Relaxed structures: F-43m InSb(110) on Pa-3 SrN2O6(110)

3 cells of InSb(110) on 1 of SrN2O6(110), with [1-1-2] along [001]; the film is strained by −3.9% and −3.9% in the plane and +3.3% along its normal. The learned potential PET-MAD placed the film on the substrate, for up to three pairs of terminations. DFT then relaxed up to 6 Å on each side of the interface, with the rest of the substrate held and the rest of the film rigid, and the same atoms of each slab alone.

The strained slab of F-43m InSb(110) alone (30 In and 30 Sb atoms), relaxed in r2SCAN+rVV10:
60
Lattice="7.684 0 0 0 10.8668 0 0 0 35.84" pbc="T T F"
Sb 3.957 2.3 6.88
Sb 6.518 5.923 6.88
Sb 1.396 9.545 6.88
In 1.511 1.313 7.731
In 4.072 4.935 7.731
In 6.634 8.557 7.731
In 4.883 1.64 9.485
In 7.444 5.262 9.485
In 2.322 8.884 9.485
Sb 7.54 2.479 9.633
Sb 2.418 6.101 9.633
Sb 4.979 9.723 9.633
In 1.121 1.595 11.96
Sb 3.752 2.45 11.96
In 3.682 5.217 11.96
Sb 6.314 6.073 11.96
In 6.243 8.839 11.96
Sb 1.191 9.695 11.96
In 4.963 1.595 14.344
Sb 7.595 2.45 14.344
In 7.524 5.217 14.344
Sb 2.472 6.073 14.344
In 2.401 8.839 14.344
Sb 5.033 9.695 14.344
In 1.121 1.595 16.728
Sb 3.752 2.45 16.728
In 3.682 5.217 16.728
Sb 6.314 6.073 16.728
In 6.243 8.839 16.728
Sb 1.191 9.695 16.728
In 4.963 1.595 19.112
Sb 7.595 2.45 19.112
In 7.524 5.217 19.112
Sb 2.472 6.073 19.112
In 2.401 8.839 19.112
Sb 5.033 9.695 19.112
In 1.121 1.595 21.497
Sb 3.752 2.45 21.496
In 3.682 5.217 21.497
Sb 6.314 6.073 21.496
In 6.243 8.839 21.497
Sb 1.191 9.695 21.496
In 4.963 1.595 23.881
Sb 7.595 2.45 23.88
In 7.524 5.217 23.881
Sb 2.472 6.073 23.88
In 2.401 8.839 23.881
Sb 5.033 9.695 23.88
Sb 3.71 2.47 26.213
Sb 6.271 6.092 26.213
Sb 1.149 9.715 26.213
In 1.058 1.628 26.337
In 3.62 5.25 26.337
In 6.181 8.873 26.337
In 5.363 1.298 28.099
In 0.241 4.92 28.099
In 2.802 8.543 28.099
Sb 0.117 2.292 28.948
Sb 2.678 5.914 28.948
Sb 5.239 9.537 28.948
